Relaxed structures from a DFT study of these cases:
- bis(ethylbenzene)molybdenum adsorbed on a full inhibitor layer of acetylacetone (enol) (bound by Hacac → C5H7O2* + ½ H2; 2.7 per nm²) on bare W(110)
- the reaction Mo(PhEt)2 → C16H19Mo* + H* (by C-H scission; Mo(PhEt)2 = bis(ethylbenzene)molybdenum) at a full inhibitor layer of acetylacetone (enol) (bound by Hacac → C5H7O2* + ½ H2; 2.7 per nm²) on bare W(110)
- the reaction [C5H7O2]* + Mo(PhEt)2 → [C5H7O2]Mo(PhEt)* + PhEt (Mo(PhEt)2 = bis(ethylbenzene)molybdenum) at a full inhibitor layer of acetylacetone (enol) (bound by Hacac → C5H7O2* + ½ H2; 2.7 per nm²) on bare W(110)
- bis(ethylbenzene)molybdenum adsorbed on a full inhibitor layer of acetylacetone (enol) (bound by Hacac → C5H7O2* + ½ H2; 2.7 per nm²), less one molecule per cell, on bare W(110)
- the reaction Mo(PhEt)2 → C16H19Mo* + H* (by C-H scission; Mo(PhEt)2 = bis(ethylbenzene)molybdenum) at a full inhibitor layer of acetylacetone (enol) (bound by Hacac → C5H7O2* + ½ H2; 2.7 per nm²), less one molecule per cell, on bare W(110)

They can include metastable forms and reference structures, such as a clean host or a free molecule. Learned potentials proposed many of the starting structures, and made any amorphous part.

A slab (C28H38MoO8W84), relaxed in r2SCAN+rVV10 with the first 42 atoms held:
159
Lattice="12.9382 0 0 -5.9863 11.47 0 0 0 30" pbc="T T F"
W 3.862 0.273 6
W 11.586 0.819 6
W 6.373 1.365 6
W 1.159 1.912 6
W 8.883 2.458 6
W 3.669 3.004 6
W -1.545 3.55 6
W 6.179 4.096 6
W 0.965 4.643 6
W 8.69 5.189 6
W 3.476 5.735 6
W -1.738 6.281 6
W 5.986 6.827 6
W 0.772 7.374 6
W 8.497 7.92 6
W 3.283 8.466 6
W -1.931 9.012 6
W 5.793 9.558 6
W 0.579 10.104 6
W -4.635 10.651 6
W 3.09 11.197 6
W 0 0 8.235
W 7.724 0.546 8.235
W 2.51 1.092 8.235
W 10.235 1.639 8.235
W 5.021 2.185 8.235
W -0.193 2.731 8.235
W 7.531 3.277 8.235
W 2.317 3.823 8.235
W 10.042 4.37 8.235
W 4.828 4.916 8.235
W -0.386 5.462 8.235
W 7.338 6.008 8.235
W 2.124 6.554 8.235
W -3.09 7.101 8.235
W 4.635 7.647 8.235
W -0.579 8.193 8.235
W 7.145 8.739 8.235
W 1.931 9.285 8.235
W -3.283 9.832 8.235
W 4.441 10.378 8.235
W -0.772 10.924 8.235
W 8.669 5.186 10.442
W 0.752 7.378 10.427
W -1.922 9.004 10.442
W 3.839 0.284 10.463
W 11.598 0.82 10.455
W 6.367 1.352 10.519
W 1.156 1.89 10.502
W 8.86 2.457 10.469
W 3.648 3.009 10.463
W -1.538 3.528 10.494
W 6.165 4.073 10.486
W 0.943 4.644 10.459
W 3.483 5.734 10.491
W -1.758 6.258 10.458
W 5.987 6.832 10.465
W 8.51 7.921 10.496
W 3.275 8.443 10.475
W 5.779 9.548 10.461
W 0.6 10.12 10.48
W -4.641 10.63 10.524
W 3.104 11.181 10.457
W -0.578 8.151 12.542
W 2.522 1.058 12.627
W 4.925 4.945 12.611
W -0.39 5.473 12.617
W 7.342 5.956 12.611
W 2.086 6.558 12.626
W 4.436 10.282 12.554
W -0.808 10.909 12.648
W 7.863 0.504 12.71
W 10.219 1.589 12.654
W -0.122 2.78 12.728
W 7.571 3.246 12.652
W 2.271 3.8 12.702
W 9.99 4.365 12.668
W -3.098 7.094 12.652
W 7.048 8.674 12.673
W 1.873 9.285 12.676
W -3.148 9.803 12.719
W 5.006 2.122 12.783
W 4.63 7.596 12.83
W 6.903 11.375 12.835
O 12.009 1.491 14.143
O 4.258 3.921 14.229
O 7.564 1.9 14.265
O -0.584 4.199 14.292
O -3.44 8.43 14.305
O 1.438 10.652 14.335
O -3.621 11.17 14.259
C 2.312 5.321 14.608
C 8.123 8.39 14.637
C 5.507 0.655 14.732
C 10.707 1.643 14.724
C 6.205 1.951 14.684
C 10.252 3.021 14.72
C -1.957 4.284 14.676
C 2.842 6.725 14.654
C 0.053 10.762 14.659
C 2.961 4.019 14.755
C 7.471 9.66 14.83
C -4.959 11.036 14.756
O 4.243 6.968 14.852
H 8.122 6.281 15.037
H 1.356 5.264 15.125
H 9.298 3.106 15.232
H 4.589 0.691 15.312
H -0.349 8.764 15.36
H 6.552 9.576 15.406
C 7.801 7.22 15.519
H -1.782 6.224 15.588
H 2.334 8.624 15.59
H 4.666 11.154 15.569
H 6.403 3.845 15.692
H 6.731 7.16 15.722
H 1.046 7.416 15.652
C 2.123 7.542 15.692
C -0.426 9.797 15.707
C 10.351 0.706 15.825
H 0.884 1.444 15.802
C -2.109 5.212 15.85
H 9.266 0.704 15.946
H 3.034 2.222 15.93
C 6.147 2.807 15.923
H -1.48 9.981 15.92
C 0.856 0.377 16.01
C 2.737 3.267 16.026
H 9.788 5.26 16.167
H 1.677 3.302 16.28
H 5.168 2.79 16.388
H 12.842 0.147 16.485
H 8.346 7.286 16.471
H 6.877 2.413 16.642
H 0.154 9.904 16.635
H 1.657 0.128 16.717
H -1.507 4.852 16.695
H 2.374 7.178 16.741
H 10.812 0.993 16.779
Mo 4.283 7.829 16.81
H 3.296 3.729 16.85
H 7.04 8.859 17.489
H 5.185 10.504 17.797
C 6.093 8.531 17.896
H 6.633 6.421 17.975
C 5.038 9.47 18.077
C 5.865 7.157 18.175
C 3.782 9.057 18.593
C 4.597 6.737 18.671
H 2.972 9.771 18.684
H 4.399 5.682 18.827
C 3.545 7.682 18.88
H 1.421 7.868 18.944
H 2.007 6.21 18.99
C 2.2 7.222 19.364
C 2.108 7.23 20.891
H 1.129 6.885 21.227
H 2.868 6.58 21.327
H 2.268 8.236 21.282

A slab (C28H38MoO8W84, net moment 0.8 μB), relaxed in r2SCAN+rVV10 with the first 42 atoms held:
159
Lattice="12.9382 0 0 -5.9863 11.47 0 0 0 30" pbc="T T F"
W 3.862 0.273 6
W 11.586 0.819 6
W 6.373 1.365 6
W 1.159 1.912 6
W 8.883 2.458 6
W 3.669 3.004 6
W -1.545 3.55 6
W 6.179 4.096 6
W 0.965 4.643 6
W 8.69 5.189 6
W 3.476 5.735 6
W -1.738 6.281 6
W 5.986 6.827 6
W 0.772 7.374 6
W 8.497 7.92 6
W 3.283 8.466 6
W -1.931 9.012 6
W 5.793 9.558 6
W 0.579 10.104 6
W -4.635 10.651 6
W 3.09 11.197 6
W 0 0 8.235
W 7.724 0.546 8.235
W 2.51 1.092 8.235
W 10.235 1.639 8.235
W 5.021 2.185 8.235
W -0.193 2.731 8.235
W 7.531 3.277 8.235
W 2.317 3.823 8.235
W 10.042 4.37 8.235
W 4.828 4.916 8.235
W -0.386 5.462 8.235
W 7.338 6.008 8.235
W 2.124 6.554 8.235
W -3.09 7.101 8.235
W 4.635 7.647 8.235
W -0.579 8.193 8.235
W 7.145 8.739 8.235
W 1.931 9.285 8.235
W -3.283 9.832 8.235
W 4.441 10.378 8.235
W -0.772 10.924 8.235
W 8.669 5.186 10.442
W 0.752 7.378 10.428
W -1.922 9.004 10.442
W 3.839 0.283 10.463
W 11.598 0.821 10.455
W 6.367 1.351 10.519
W 1.156 1.89 10.503
W 8.86 2.457 10.469
W 3.649 3.009 10.463
W -1.537 3.528 10.494
W 6.165 4.072 10.485
W 0.943 4.645 10.459
W 3.48 5.733 10.488
W -1.757 6.259 10.459
W 5.986 6.832 10.466
W 8.51 7.921 10.496
W 3.275 8.442 10.475
W 5.78 9.549 10.461
W 0.599 10.12 10.479
W -4.641 10.629 10.524
W 3.105 11.181 10.457
W -0.578 8.152 12.544
W 2.523 1.058 12.627
W 4.923 4.945 12.606
W -0.389 5.474 12.617
W 7.34 5.953 12.609
W 2.091 6.557 12.631
W 4.435 10.284 12.554
W -0.808 10.908 12.649
W 7.862 0.503 12.711
W 10.219 1.588 12.654
W -0.122 2.782 12.728
W 7.572 3.245 12.654
W 2.272 3.8 12.702
W 9.99 4.365 12.669
W -3.099 7.093 12.653
W 7.049 8.675 12.674
W 1.874 9.285 12.677
W -3.149 9.8 12.721
W 5.008 2.12 12.783
W 4.63 7.602 12.815
W 6.902 11.377 12.834
O 12.011 1.494 14.145
O 4.264 3.93 14.234
O 7.564 1.899 14.267
O -0.582 4.201 14.295
O -3.444 8.427 14.31
O 1.439 10.649 14.342
O -3.63 11.168 14.258
C 2.308 5.317 14.613
C 8.118 8.388 14.639
C 5.507 0.655 14.733
C 10.708 1.645 14.723
C 6.205 1.95 14.685
C 10.253 3.023 14.722
C -1.956 4.286 14.677
C 2.832 6.725 14.664
C 0.052 10.761 14.659
C 2.965 4.018 14.754
C 7.465 9.657 14.832
C -4.967 11.034 14.759
O 4.233 6.969 14.883
H 8.12 6.28 15.045
H 1.352 5.251 15.127
H 9.298 3.108 15.233
H 4.589 0.692 15.314
H -0.36 8.764 15.362
H 6.545 9.576 15.405
C 7.79 7.218 15.521
H -1.784 6.227 15.586
H 1.011 7.395 15.626
H 2.284 8.616 15.598
H 4.666 11.154 15.56
H 6.405 3.843 15.694
H 6.719 7.152 15.706
C 2.086 7.531 15.694
C -0.433 9.799 15.707
C 10.35 0.705 15.822
H 0.882 1.44 15.808
C -2.109 5.216 15.849
H 9.265 0.703 15.941
H 3.035 2.214 15.921
C 6.148 2.805 15.925
H -1.487 9.986 15.917
C 0.852 0.373 16.014
C 2.738 3.259 16.021
H 9.788 5.263 16.166
H 1.678 3.293 16.273
H 5.168 2.79 16.389
H 12.838 0.145 16.49
H 8.322 7.287 16.482
H 6.878 2.411 16.644
H 0.145 9.905 16.637
H 1.654 0.121 16.72
H -1.507 4.857 16.695
H 2.315 7.163 16.741
H 10.811 0.988 16.777
Mo 4.253 7.819 16.814
H 3.295 3.715 16.851
H 7.003 8.838 17.487
H 5.155 10.49 17.794
C 6.059 8.515 17.901
H 6.582 6.4 17.961
C 5.005 9.458 18.08
C 5.824 7.141 18.182
C 3.75 9.048 18.602
C 4.551 6.72 18.67
H 2.937 9.76 18.673
H 4.351 5.668 18.83
C 3.505 7.674 18.883
H 1.381 7.867 18.944
H 1.96 6.208 18.992
C 2.157 7.219 19.365
C 2.066 7.232 20.891
H 1.085 6.894 21.228
H 2.822 6.576 21.329
H 2.234 8.237 21.279

A slab (C31H41MoO6W84), relaxed in r2SCAN+rVV10 with the first 42 atoms held:
163
Lattice="12.9382 0 0 -5.9863 11.47 0 0 0 30" pbc="T T F"
W 3.862 0.273 6
W 11.586 0.819 6
W 6.373 1.365 6
W 1.159 1.912 6
W 8.883 2.458 6
W 3.669 3.004 6
W -1.545 3.55 6
W 6.179 4.096 6
W 0.965 4.643 6
W 8.69 5.189 6
W 3.476 5.735 6
W -1.738 6.281 6
W 5.986 6.827 6
W 0.772 7.374 6
W 8.497 7.92 6
W 3.283 8.466 6
W -1.931 9.012 6
W 5.793 9.558 6
W 0.579 10.104 6
W -4.635 10.651 6
W 3.09 11.197 6
W 0 0 8.235
W 7.724 0.546 8.235
W 2.51 1.092 8.235
W 10.235 1.639 8.235
W 5.021 2.185 8.235
W -0.193 2.731 8.235
W 7.531 3.277 8.235
W 2.317 3.823 8.235
W 10.042 4.37 8.235
W 4.828 4.916 8.235
W -0.386 5.462 8.235
W 7.338 6.008 8.235
W 2.124 6.554 8.235
W -3.09 7.101 8.235
W 4.635 7.647 8.235
W -0.579 8.193 8.235
W 7.145 8.739 8.235
W 1.931 9.285 8.235
W -3.283 9.832 8.235
W 4.441 10.378 8.235
W -0.772 10.924 8.235
W 3.65 3.006 10.443
W 8.666 5.198 10.448
W 0.761 7.37 10.446
W -1.916 8.994 10.443
W 3.843 0.283 10.451
W 11.592 0.823 10.457
W 6.374 1.358 10.504
W 1.141 1.878 10.492
W 8.864 2.467 10.461
W -1.54 3.533 10.509
W 6.163 4.078 10.486
W 0.956 4.634 10.47
W 3.488 5.738 10.467
W -1.756 6.256 10.479
W 5.984 6.826 10.493
W 8.503 7.928 10.503
W 3.28 8.446 10.472
W 5.778 9.549 10.473
W 0.609 10.114 10.48
W -4.644 10.629 10.517
W 3.104 11.192 10.452
W 2.55 1.101 12.625
W 10.193 1.594 12.649
W 7.55 3.287 12.634
W 2.353 3.793 12.592
W 7.333 5.991 12.608
W 2.089 6.513 12.615
W -0.563 8.133 12.564
W 4.436 10.313 12.563
W -0.803 10.875 12.626
W 7.833 0.551 12.718
W 4.974 2.146 12.744
W -0.119 2.775 12.736
W 9.967 4.37 12.685
W 4.808 4.926 12.665
W -0.346 5.461 12.667
W -3.114 7.1 12.675
W 7.05 8.713 12.74
W 1.903 9.286 12.655
W -3.146 9.825 12.672
W 4.599 7.601 12.795
W 6.93 11.39 12.833
O 12.041 1.479 14.169
O 7.333 1.95 14.241
O -3.477 11.23 14.246
O -0.67 4.175 14.294
O -3.399 8.532 14.273
O 1.369 10.685 14.274
H 2.24 6.247 14.53
H 4.233 5.104 14.631
C 3.178 7.013 14.593
C 5.375 0.587 14.71
C 10.73 1.581 14.719
C 5.966 1.933 14.688
C 10.212 2.932 14.726
C -2.05 4.23 14.686
C 8.179 8.547 14.672
C -0.007 10.731 14.66
C -4.82 11.206 14.708
C 4.425 6.221 14.82
C 7.527 9.859 14.788
H 4.419 0.56 15.229
H 9.248 2.973 15.228
H -0.146 8.701 15.373
H 2.005 8.681 15.409
H 6.659 9.81 15.443
H 8.231 6.563 15.463
H 4.703 11.053 15.477
C 2.877 8.062 15.567
H 1.256 1.649 15.68
H 6.262 3.754 15.739
H -1.917 6.14 15.66
C -0.386 9.72 15.703
C 10.386 0.591 15.784
C 8.006 7.581 15.794
C 1.056 0.604 15.933
H 9.302 0.578 15.918
C 5.815 2.773 15.919
H 0.668 4.443 15.942
C -2.241 5.119 15.882
H -1.462 9.761 15.879
H 4.759 2.922 16.147
C 5.12 6.401 16.097
H 9.641 5.147 16.152
H 6.991 7.613 16.151
H 5.944 5.736 16.317
H 0.068 0.544 16.384
H 8.693 7.842 16.611
C 3.774 8.368 16.61
H 0.142 9.907 16.65
H 1.795 0.27 16.672
H 10.856 0.829 16.747
H -1.679 4.739 16.744
H 6.309 2.308 16.784
H 2.645 3.173 16.775
C 1.205 4.801 16.813
Mo 3.015 6.236 16.816
C 4.873 7.529 16.926
H -0.031 6.553 17.038
C 2.361 4.098 17.263
H 3.534 9.191 17.277
C 0.811 5.996 17.428
H 6.391 8.662 17.91
H 7.238 6.32 18.082
C 5.691 7.853 18.156
H 4.961 3.589 18.297
C 3.047 4.536 18.431
C 1.595 6.537 18.49
H 3.291 1.751 18.607
C 6.462 6.686 18.755
H 5.01 8.266 18.906
C 4.153 3.705 19.023
C 2.665 5.756 19.022
H 5.791 5.855 18.974
H 1.319 7.474 18.957
C 3.662 2.324 19.459
H 6.95 6.988 19.683
H 4.471 1.755 19.919
H 4.573 4.232 19.883
H 3.222 6.126 19.877
H 2.848 2.409 20.182

A slab (C31H41MoO6W84), relaxed in r2SCAN+rVV10 with the first 42 atoms held:
163
Lattice="12.9382 0 0 -5.9863 11.47 0 0 0 30" pbc="T T F"
W 3.862 0.273 6
W 11.586 0.819 6
W 6.373 1.365 6
W 1.159 1.912 6
W 8.883 2.458 6
W 3.669 3.004 6
W -1.545 3.55 6
W 6.179 4.096 6
W 0.965 4.643 6
W 8.69 5.189 6
W 3.476 5.735 6
W -1.738 6.281 6
W 5.986 6.827 6
W 0.772 7.374 6
W 8.497 7.92 6
W 3.283 8.466 6
W -1.931 9.012 6
W 5.793 9.558 6
W 0.579 10.104 6
W -4.635 10.651 6
W 3.09 11.197 6
W 0 0 8.235
W 7.724 0.546 8.235
W 2.51 1.092 8.235
W 10.235 1.639 8.235
W 5.021 2.185 8.235
W -0.193 2.731 8.235
W 7.531 3.277 8.235
W 2.317 3.823 8.235
W 10.042 4.37 8.235
W 4.828 4.916 8.235
W -0.386 5.462 8.235
W 7.338 6.008 8.235
W 2.124 6.554 8.235
W -3.09 7.101 8.235
W 4.635 7.647 8.235
W -0.579 8.193 8.235
W 7.145 8.739 8.235
W 1.931 9.285 8.235
W -3.283 9.832 8.235
W 4.441 10.378 8.235
W -0.772 10.924 8.235
W 3.65 3.006 10.443
W 8.666 5.198 10.448
W 0.761 7.37 10.447
W -1.916 8.994 10.443
W 3.843 0.283 10.451
W 11.592 0.822 10.457
W 6.374 1.358 10.504
W 1.141 1.878 10.492
W 8.864 2.467 10.461
W -1.54 3.533 10.509
W 6.163 4.079 10.485
W 0.956 4.634 10.47
W 3.488 5.738 10.467
W -1.756 6.256 10.479
W 5.984 6.826 10.493
W 8.503 7.929 10.503
W 3.28 8.446 10.473
W 5.778 9.549 10.473
W 0.609 10.114 10.48
W -4.643 10.629 10.517
W 3.104 11.192 10.453
W 2.549 1.101 12.625
W 10.194 1.593 12.65
W 7.55 3.286 12.635
W 2.354 3.793 12.591
W 7.332 5.991 12.607
W 2.089 6.512 12.616
W -0.563 8.132 12.564
W 4.436 10.312 12.564
W -0.802 10.875 12.628
W 7.833 0.552 12.717
W 4.975 2.147 12.741
W -0.12 2.776 12.735
W 9.968 4.37 12.684
W 4.808 4.925 12.663
W -0.346 5.46 12.668
W -3.114 7.1 12.675
W 7.049 8.714 12.74
W 1.903 9.285 12.656
W -3.145 9.826 12.672
W 4.598 7.602 12.795
W 6.93 11.39 12.832
O 12.039 1.478 14.166
O 7.34 1.952 14.244
O -3.472 11.23 14.247
O -0.665 4.174 14.297
O -3.402 8.532 14.272
O 1.365 10.687 14.272
H 2.237 6.245 14.531
H 4.237 5.106 14.636
C 3.175 7.012 14.595
C 5.376 0.596 14.709
C 10.729 1.582 14.719
C 5.971 1.938 14.685
C 10.213 2.934 14.726
C -2.047 4.231 14.685
C 8.176 8.551 14.671
C -0.009 10.737 14.661
C -4.817 11.21 14.706
C 4.421 6.222 14.828
C 7.526 9.865 14.786
H 4.421 0.571 15.228
H 9.25 2.977 15.228
H -0.15 8.71 15.38
H 2.002 8.684 15.401
H 6.659 9.818 15.441
H 8.223 6.568 15.468
H 4.701 11.055 15.477
C 2.873 8.066 15.564
H 1.26 1.654 15.677
H 6.267 3.764 15.729
H -1.915 6.143 15.655
C -0.388 9.73 15.708
C 10.385 0.593 15.785
C 8.001 7.588 15.796
C 1.059 0.61 15.93
H 9.303 0.581 15.921
C 5.818 2.785 15.912
C -2.241 5.122 15.878
H -1.463 9.773 15.887
H 0.666 4.446 15.951
H 4.761 2.938 16.137
H 9.64 5.153 16.144
C 5.116 6.407 16.103
H 6.988 7.624 16.155
H 5.944 5.747 16.323
H 0.071 0.551 16.38
H 8.69 7.849 16.612
C 3.769 8.376 16.607
H 1.798 0.275 16.67
H 10.858 0.83 16.747
H -1.683 4.744 16.743
H 0.142 9.919 16.653
H 6.309 2.323 16.781
H 2.646 3.182 16.795
C 1.202 4.808 16.82
Mo 3.011 6.245 16.82
C 4.868 7.539 16.928
H -0.039 6.557 17.039
C 2.357 4.109 17.277
H 3.529 9.203 17.269
C 0.806 6.005 17.43
H 6.385 8.68 17.905
H 7.242 6.346 18.092
C 5.686 7.87 18.156
H 4.908 3.522 18.307
C 3.04 4.553 18.444
C 1.587 6.553 18.49
H 3.156 1.79 18.773
C 6.459 6.708 18.76
H 1.31 7.493 18.95
H 5.005 8.287 18.904
C 4.131 3.714 19.049
C 2.657 5.777 19.028
H 5.791 5.873 18.974
C 3.594 2.383 19.578
H 6.939 7.013 19.691
H 4.6 4.27 19.865
H 3.215 6.152 19.879
H 4.394 1.796 20.033
H 2.819 2.546 20.33

A slab (C31H41MoO6W84), relaxed in r2SCAN+rVV10 with the first 42 atoms held:
163
Lattice="12.9382 0 0 -5.9863 11.47 0 0 0 30" pbc="T T F"
W 3.862 0.273 6
W 11.586 0.819 6
W 6.373 1.365 6
W 1.159 1.912 6
W 8.883 2.458 6
W 3.669 3.004 6
W -1.545 3.55 6
W 6.179 4.096 6
W 0.965 4.643 6
W 8.69 5.189 6
W 3.476 5.735 6
W -1.738 6.281 6
W 5.986 6.827 6
W 0.772 7.374 6
W 8.497 7.92 6
W 3.283 8.466 6
W -1.931 9.012 6
W 5.793 9.558 6
W 0.579 10.104 6
W -4.635 10.651 6
W 3.09 11.197 6
W 0 0 8.235
W 7.724 0.546 8.235
W 2.51 1.092 8.235
W 10.235 1.639 8.235
W 5.021 2.185 8.235
W -0.193 2.731 8.235
W 7.531 3.277 8.235
W 2.317 3.823 8.235
W 10.042 4.37 8.235
W 4.828 4.916 8.235
W -0.386 5.462 8.235
W 7.338 6.008 8.235
W 2.124 6.554 8.235
W -3.09 7.101 8.235
W 4.635 7.647 8.235
W -0.579 8.193 8.235
W 7.145 8.739 8.235
W 1.931 9.285 8.235
W -3.283 9.832 8.235
W 4.441 10.378 8.235
W -0.772 10.924 8.235
W 3.653 3.005 10.449
W 8.666 5.2 10.443
W -1.916 8.994 10.444
W 3.103 11.19 10.446
W 3.844 0.283 10.452
W 11.594 0.827 10.456
W 6.37 1.355 10.504
W 1.142 1.882 10.491
W 8.861 2.464 10.457
W -1.541 3.536 10.505
W 6.164 4.075 10.474
W 0.958 4.634 10.475
W 3.476 5.737 10.472
W -1.756 6.258 10.48
W 5.986 6.825 10.482
W 0.767 7.365 10.471
W 8.502 7.93 10.502
W 3.278 8.44 10.476
W 5.784 9.558 10.466
W 0.607 10.108 10.483
W -4.641 10.631 10.521
W 2.554 1.101 12.629
W 10.186 1.596 12.634
W 7.543 3.293 12.621
W 2.341 3.792 12.601
W 4.812 4.927 12.641
W 7.327 5.989 12.603
W -0.559 8.15 12.602
W 4.445 10.332 12.556
W -0.801 10.865 12.628
W 7.834 0.543 12.716
W -0.132 2.794 12.748
W 9.954 4.37 12.674
W -0.354 5.461 12.653
W 2.104 6.522 12.716
W -3.13 7.092 12.674
W 4.628 7.634 12.726
W 7.051 8.716 12.746
W 1.921 9.308 12.656
W -3.148 9.814 12.675
W 4.979 2.141 12.761
W 6.933 11.406 12.832
H 0.377 6.825 13.778
O 12.062 1.492 14.19
O 7.316 1.94 14.21
O -3.464 11.221 14.246
O -0.725 4.178 14.302
O -3.468 8.516 14.27
O 1.412 10.691 14.298
H 4.179 5.038 14.478
C 3.282 7.055 14.488
C 5.385 0.558 14.711
C 10.738 1.579 14.703
C 5.963 1.912 14.707
C 10.184 2.913 14.713
C -2.104 4.222 14.678
C 4.448 6.161 14.712
C 8.116 8.563 14.703
C 0.03 10.712 14.661
C -4.807 11.225 14.704
C 7.497 9.899 14.768
H 4.433 0.516 15.234
H 9.218 2.928 15.209
H 2.226 8.768 15.344
H -0.023 8.695 15.424
H 6.624 9.881 15.417
C 3.039 8.067 15.496
H 4.694 11.049 15.456
H 0.943 3.942 15.598
H -2.079 6.146 15.648
H 8.061 6.623 15.632
H 1.327 1.652 15.692
C -0.325 9.707 15.721
C 10.382 0.59 15.761
H 6.411 3.664 15.796
C 1.084 0.616 15.934
H 9.298 0.588 15.882
C -2.366 5.112 15.86
C 7.96 7.677 15.901
H -1.404 9.701 15.881
C 5.892 2.719 15.968
C 5.141 6.234 15.977
H 9.504 5.1 16.078
H 4.861 2.948 16.234
H 5.935 5.533 16.193
H -0.035 6.097 16.343
H 0.089 0.592 16.371
H 6.997 7.832 16.369
C 1.341 4.432 16.477
Mo 2.975 6.088 16.552
H 8.75 7.926 16.623
H 1.801 0.249 16.68
H 10.846 0.821 16.729
H -1.829 4.759 16.75
C 3.832 8.22 16.655
H 0.178 9.946 16.67
H 6.376 2.199 16.806
H 2.917 2.988 16.772
C 0.777 5.655 16.899
C 4.855 7.269 16.899
C 2.477 3.912 17.121
H 3.123 10.166 17.069
C 3.503 9.318 17.642
H 5.417 7.311 17.824
H 5.544 10.017 17.901
C 1.309 6.321 18.042
C 3.022 4.597 18.246
H 2.673 9.002 18.281
H 0.87 7.255 18.376
C 4.673 9.764 18.51
H 3.907 4.21 18.74
C 2.406 5.772 18.75
H 4.402 10.646 19.092
H 4.974 8.987 19.216
H 2.759 7.507 19.945
C 2.925 6.427 19.998
H 4.005 6.273 20.068
C 2.238 5.862 21.243
H 1.159 6.019 21.193
H 2.413 4.787 21.325
H 2.612 6.339 22.149

A slab (C31H41MoO6W84), relaxed in r2SCAN+rVV10 with the first 42 atoms held:
163
Lattice="12.9382 0 0 -5.9863 11.47 0 0 0 30" pbc="T T F"
W 3.862 0.273 6
W 11.586 0.819 6
W 6.373 1.365 6
W 1.159 1.912 6
W 8.883 2.458 6
W 3.669 3.004 6
W -1.545 3.55 6
W 6.179 4.096 6
W 0.965 4.643 6
W 8.69 5.189 6
W 3.476 5.735 6
W -1.738 6.281 6
W 5.986 6.827 6
W 0.772 7.374 6
W 8.497 7.92 6
W 3.283 8.466 6
W -1.931 9.012 6
W 5.793 9.558 6
W 0.579 10.104 6
W -4.635 10.651 6
W 3.09 11.197 6
W 0 0 8.235
W 7.724 0.546 8.235
W 2.51 1.092 8.235
W 10.235 1.639 8.235
W 5.021 2.185 8.235
W -0.193 2.731 8.235
W 7.531 3.277 8.235
W 2.317 3.823 8.235
W 10.042 4.37 8.235
W 4.828 4.916 8.235
W -0.386 5.462 8.235
W 7.338 6.008 8.235
W 2.124 6.554 8.235
W -3.09 7.101 8.235
W 4.635 7.647 8.235
W -0.579 8.193 8.235
W 7.145 8.739 8.235
W 1.931 9.285 8.235
W -3.283 9.832 8.235
W 4.441 10.378 8.235
W -0.772 10.924 8.235
W 3.652 3.005 10.447
W 8.666 5.2 10.444
W -1.918 8.995 10.447
W 3.103 11.191 10.447
W 3.843 0.283 10.451
W 11.593 0.827 10.452
W 6.37 1.351 10.504
W 1.142 1.884 10.492
W 8.861 2.461 10.457
W -1.541 3.538 10.512
W 6.164 4.071 10.473
W 0.958 4.637 10.47
W 3.475 5.737 10.471
W -1.756 6.26 10.486
W 5.986 6.822 10.481
W 0.765 7.364 10.465
W 8.503 7.929 10.504
W 3.278 8.439 10.475
W 5.783 9.554 10.467
W 0.607 10.108 10.479
W -4.643 10.631 10.522
W 2.553 1.11 12.625
W 10.187 1.59 12.643
W 7.539 3.282 12.625
W 2.337 3.804 12.599
W 4.811 4.921 12.643
W 7.329 5.981 12.599
W -0.555 8.159 12.587
W 4.44 10.327 12.55
W -0.808 10.866 12.626
W 7.831 0.531 12.719
W -0.135 2.793 12.74
W 9.938 4.354 12.678
W -0.339 5.457 12.68
W 2.09 6.524 12.692
W -3.155 7.092 12.689
W 4.632 7.624 12.729
W 7.051 8.707 12.743
W 1.905 9.279 12.652
W -3.157 9.83 12.686
W 4.975 2.138 12.763
W 6.923 11.395 12.828
H -1.339 6.861 13.707
O 12.016 1.492 14.157
O 7.307 1.93 14.213
O -3.502 11.236 14.249
O -0.713 4.177 14.306
O -3.481 8.53 14.277
O 1.412 10.677 14.299
H 4.135 5.043 14.452
C 3.248 7.064 14.474
C 5.38 0.538 14.709
C 10.703 1.591 14.708
C 5.952 1.895 14.708
C 10.168 2.938 14.701
C -2.096 4.238 14.681
C 4.428 6.174 14.671
C 8.105 8.571 14.712
C 0.031 10.696 14.66
C -4.844 11.231 14.71
C 7.478 9.899 14.778
H 4.427 0.491 15.232
H 9.206 2.968 15.206
H -0.024 8.673 15.405
H 2.186 8.755 15.362
H 6.597 9.872 15.415
C 3.007 8.061 15.498
H 4.674 11.076 15.495
H 8.067 6.626 15.633
H 1.211 1.679 15.668
H -1.995 6.133 15.709
C -0.328 9.682 15.71
C 10.362 0.621 15.786
H 6.361 3.652 15.814
H 0.688 4.122 15.769
C 1.027 0.634 15.928
H 9.279 0.617 15.915
C -2.318 5.104 15.888
C 5.132 6.242 15.932
C 7.958 7.679 15.907
H -1.408 9.675 15.865
C 5.875 2.689 15.977
H 9.556 5.124 16.123
H 5.937 5.548 16.132
H 4.84 2.876 16.257
H 0.041 0.566 16.381
H 6.997 7.825 16.38
H 2.795 2.989 16.466
C 1.252 4.501 16.61
Mo 2.988 6.063 16.55
H 8.749 7.931 16.626
C 3.815 8.213 16.645
H 1.772 0.316 16.669
H 10.831 0.871 16.746
H 0.169 9.914 16.664
H 6.382 2.172 16.803
H -1.781 4.706 16.758
H -0.051 6.204 16.898
C 4.847 7.266 16.866
C 2.464 3.879 16.984
H 3.047 10.128 17.105
C 0.834 5.686 17.239
C 3.509 9.301 17.65
H 5.54 10.076 17.744
H 5.419 7.304 17.786
C 3.212 4.406 18.076
C 1.616 6.239 18.298
H 4.142 3.932 18.373
H 2.751 8.954 18.359
C 4.726 9.803 18.42
C 2.774 5.56 18.766
H 1.296 7.151 18.789
H 4.469 10.685 19.01
H 5.109 9.049 19.111
H 4.598 5.837 19.838
C 3.539 6.085 19.948
H 3.467 7.177 19.973
H 3.087 4.413 21.255
C 3.003 5.501 21.256
H 1.95 5.753 21.39
H 3.558 5.886 22.113
